Relaxed structures from a DFT study of these cases:
- Rh in place of one Cu atom 1.0 Å below the Al-terminated θ-CuAl2(001) surface
- Rh in place of one Cu atom 3.5 Å below the Al-terminated θ-CuAl2(001) surface

They can include metastable forms, forms that only their symmetry keeps from distorting, and reference structures, such as a clean host or a free molecule. Many lattices were held, and may come from another functional. Learned potentials proposed many of the starting structures, and made any amorphous part.

A slab (48 Al, 19 Cu and 1 Rh atoms), relaxed in rev-vdW-DF2 with the first 24 atoms held:
68
Lattice="8.5418 0 0 0 8.5418 0 0 0 25.7" pbc="T T F"
Al 2.135 0.783 5.5
Al 5.054 2.135 5.5
Al 7.758 2.135 5.5
Al 2.135 3.488 5.5
Al 6.406 5.054 5.5
Al 0.783 6.406 5.5
Al 3.488 6.406 5.5
Al 6.406 7.758 5.5
Cu 0 0 6.717
Cu 4.271 0 6.717
Cu 0 4.271 6.717
Cu 4.271 4.271 6.717
Al 6.406 0.783 7.934
Al 0.783 2.135 7.934
Al 3.488 2.135 7.934
Al 6.406 3.488 7.934
Al 2.135 5.054 7.934
Al 5.054 6.406 7.934
Al 7.758 6.406 7.934
Al 2.135 7.758 7.934
Cu 0 0 9.15
Cu 4.271 0 9.15
Cu 0 4.271 9.15
Cu 4.271 4.271 9.15
Al 2.13 0.784 10.355
Al 5.056 2.141 10.354
Al 7.768 2.131 10.357
Al 2.14 3.495 10.356
Al 6.403 5.045 10.357
Al 0.775 6.41 10.356
Al 3.487 6.399 10.355
Al 6.413 7.757 10.354
Cu 4.272 8.54 11.539
Cu 0.001 4.27 11.555
Cu 4.272 4.269 11.57
Cu 0.001 8.54 11.57
Al 6.416 0.776 12.761
Al 0.775 2.124 12.772
Al 3.493 2.141 12.761
Al 6.399 3.495 12.772
Al 2.147 5.041 12.773
Al 5.052 6.396 12.76
Al 7.771 6.414 12.773
Al 2.129 7.76 12.76
Cu 4.273 8.538 13.932
Cu 0.002 4.268 13.952
Cu 4.273 4.267 14.019
Cu 0.002 8.539 14.018
Al 2.148 0.787 15.131
Al 5.064 2.119 15.131
Al 3.483 6.413 15.131
Al 6.397 7.748 15.131
Al 7.771 2.141 15.191
Al 2.128 3.495 15.191
Al 6.417 5.04 15.191
Al 0.774 6.395 15.19
Cu 4.272 8.537 16.377
Rh 0.001 4.268 16.519
Cu 4.273 4.266 16.513
Cu 0.001 8.539 16.512
Al 6.363 0.688 17.505
Al 3.579 2.087 17.505
Al 0.924 2.154 17.464
Al 6.429 3.343 17.464
Al 2.117 5.192 17.463
Al 4.97 6.445 17.502
Al 7.623 6.383 17.465
Al 2.179 7.846 17.505

A slab (48 Al, 19 Cu and 1 Rh atoms), relaxed in rev-vdW-DF2 with the first 24 atoms held:
68
Lattice="8.5418 0 0 0 8.5418 0 0 0 25.7" pbc="T T F"
Al 2.135 0.783 5.5
Al 5.054 2.135 5.5
Al 7.758 2.135 5.5
Al 2.135 3.488 5.5
Al 6.406 5.054 5.5
Al 0.783 6.406 5.5
Al 3.488 6.406 5.5
Al 6.406 7.758 5.5
Cu 0 0 6.717
Cu 4.271 0 6.717
Cu 0 4.271 6.717
Cu 4.271 4.271 6.717
Al 6.406 0.783 7.934
Al 0.783 2.135 7.934
Al 3.488 2.135 7.934
Al 6.406 3.488 7.934
Al 2.135 5.054 7.934
Al 5.054 6.406 7.934
Al 7.758 6.406 7.934
Al 2.135 7.758 7.934
Cu 0 0 9.15
Cu 4.271 0 9.15
Cu 0 4.271 9.15
Cu 4.271 4.271 9.15
Al 2.146 0.784 10.354
Al 5.05 2.129 10.369
Al 7.758 2.146 10.354
Al 2.129 3.492 10.369
Al 6.414 5.05 10.369
Al 0.784 6.397 10.354
Al 3.491 6.414 10.369
Al 6.397 7.758 10.355
Cu 0 0 11.502
Cu 4.271 0 11.573
Cu 0 4.271 11.574
Cu 4.271 4.271 11.55
Al 3.486 2.13 12.749
Al 2.13 5.056 12.75
Al 5.056 6.413 12.749
Al 6.435 0.763 12.784
Al 0.761 2.108 12.785
Al 6.413 3.487 12.75
Al 7.781 6.435 12.785
Al 2.108 7.781 12.784
Cu 4.272 4.272 13.945
Rh 0.001 0.001 14.041
Cu 4.272 0.001 13.994
Cu 0.001 4.272 13.996
Al 5.067 2.143 15.136
Al 2.143 3.476 15.136
Al 6.401 5.067 15.137
Al 3.478 6.401 15.136
Al 2.119 0.77 15.208
Al 7.774 2.119 15.21
Al 0.771 6.425 15.209
Al 6.425 7.773 15.209
Cu 4.272 4.272 16.378
Cu 4.273 0.002 16.468
Cu 0.002 4.272 16.47
Cu 0.002 0.001 16.676
Al 6.362 0.938 17.462
Al 0.942 2.182 17.462
Al 3.566 2.166 17.486
Al 6.378 3.563 17.485
Al 2.167 4.986 17.482
Al 4.98 6.378 17.486
Al 7.604 6.361 17.462
Al 2.185 7.61 17.463
